Relaxed structures: Hg0.125Zn0.875S0.375Te0.625/Zn0.9375Mg0.0625Se on GaAs(001)

Each layer is strained to the substrate's lattice, and an alloy is one quasirandom cell.

Bulk Hg0.125Zn0.875S0.375Te0.625, strained in its (001) plane (2 Hg, 6 S, 10 Te and 14 Zn atoms), relaxed in r2SCAN+rVV10:
32
Lattice="7.9917 0 0 0 7.9917 0 0 0 12.2692" pbc="T T T"
Zn 0.031 4.19 0.535
Hg 4.014 4.175 0.505
Zn 0.156 7.835 0.707
Hg 3.898 7.955 0.784
Te 1.93 4.006 2.307
Te 6.092 4.021 2.294
S 1.867 7.933 2.325
Te 6.118 7.951 2.362
Zn 1.966 1.796 3.736
Zn 1.966 6.139 3.774
Zn 6.015 2.02 3.941
Zn 5.977 5.951 3.978
Te 3.934 1.946 5.478
Te 0.06 1.956 5.516
Te 0.043 6.028 5.487
Te 3.915 6.033 5.481
Zn 0.195 4.022 7.057
Zn 3.804 4.007 7.071
Zn 3.982 7.966 7.219
Zn 7.971 7.957 7.187
Te 6.015 4.036 8.483
S 1.978 4.053 8.527
S 1.956 7.93 8.476
S 6.012 7.898 8.48
Zn 1.912 1.975 9.637
Zn 6.08 1.8 9.783
Zn 1.972 6.024 9.924
Zn 6.024 6.132 10.067
Te 3.954 1.951 11.178
S 3.956 6.128 11.162
Te 0.049 1.958 11.446
S 0.052 6.063 11.401

A superlattice of the two layers (4 Hg, 1 Mg, 7 S, 24 Se, 17 Te and 43 Zn atoms), relaxed in r2SCAN:
96
Lattice="7.9917 0 0 0 7.9917 0 0 0 35.4427" pbc="T T T"
Zn 0.031 3.999 0.681
Hg 4.001 4.023 0.653
Zn 0.136 0.003 0.806
Hg 3.95 0.036 0.862
S 1.889 0.018 2.363
Te 1.925 3.978 2.426
Te 6.091 3.978 2.408
Te 6.128 0.012 2.464
Zn 1.968 1.8 3.85
Zn 1.964 6.185 3.776
Zn 5.98 5.96 4.009
Zn 6.01 2.026 4.072
Te 0.052 6.031 5.5
Te 3.909 6.043 5.491
Te 0.063 1.948 5.603
Te 3.928 1.946 5.567
Zn 0.192 4.037 7.083
Zn 3.802 4.029 7.092
Zn 7.973 7.929 7.223
Zn 3.982 7.95 7.25
Te 6.01 4.044 8.493
S 1.979 4.061 8.536
S 1.958 7.923 8.487
S 6.009 7.889 8.49
Zn 1.915 1.978 9.622
Zn 6.076 1.799 9.774
Zn 1.974 6.023 9.906
Zn 6.021 6.134 10.065
S 3.949 6.146 11.135
Te 3.951 1.959 11.16
Te 0.053 1.949 11.412
S 0.056 6.064 11.354
Zn 0.028 4.19 12.727
Hg 4.004 4.198 12.724
Zn 0.177 7.819 12.92
Hg 3.857 7.965 13.025
Te 1.912 4.023 14.496
Te 6.1 4.041 14.469
Te 6.121 7.931 14.525
S 1.844 7.916 14.571
Zn 1.931 1.829 15.902
Zn 6.017 2.011 16.042
Zn 1.94 6.108 16.015
Zn 6.009 5.962 16.158
Te 3.945 1.975 17.554
Te 3.944 6.006 17.645
Te 0.019 1.986 17.653
Te 0.018 6.003 17.731
Zn 3.962 3.965 19.216
Zn 3.991 0.023 19.251
Zn 7.961 0.023 19.312
Zn 0.026 3.972 19.292
Se 5.97 3.982 20.626
Se 5.961 0.005 20.682
Se 2.012 3.982 20.676
Se 1.997 7.99 20.661
Zn 1.992 1.981 22.056
Zn 5.975 2.013 22.063
Zn 1.995 5.994 22.06
Zn 5.973 5.971 22.052
Se 3.976 1.993 23.446
Se 7.99 1.995 23.439
Se 7.982 5.988 23.448
Se 3.985 5.989 23.459
Zn 0.013 0.005 24.844
Zn 3.98 0.007 24.844
Zn 0.017 3.981 24.843
Zn 3.976 3.979 24.839
Se 5.989 0.049 26.207
Se 5.988 3.948 26.197
Se 2.003 3.996 26.259
Se 2.002 7.986 26.266
Zn 5.982 2.005 27.644
Zn 2.021 2.002 27.663
Zn 2.023 5.986 27.675
Mg 5.978 5.991 27.66
Se 0.001 2.007 29.023
Se 4.008 2.006 29.083
Se 0.054 5.983 29.08
Se 3.953 5.985 29.149
Zn 0.02 0.016 30.413
Zn 3.991 0.019 30.505
Zn 0.016 3.978 30.45
Zn 4.013 3.977 30.536
Se 1.963 0.016 31.85
Se 6.044 0.005 31.834
Se 1.975 3.983 31.878
Se 6.049 3.992 31.898
Zn 1.956 6.005 33.232
Zn 1.934 1.99 33.262
Zn 6.072 1.966 33.275
Zn 6.078 6.023 33.265
Se 3.993 1.953 34.503
Se 4.001 6.075 34.505
Se 0.023 1.967 34.773
Se 0.039 6.027 34.764
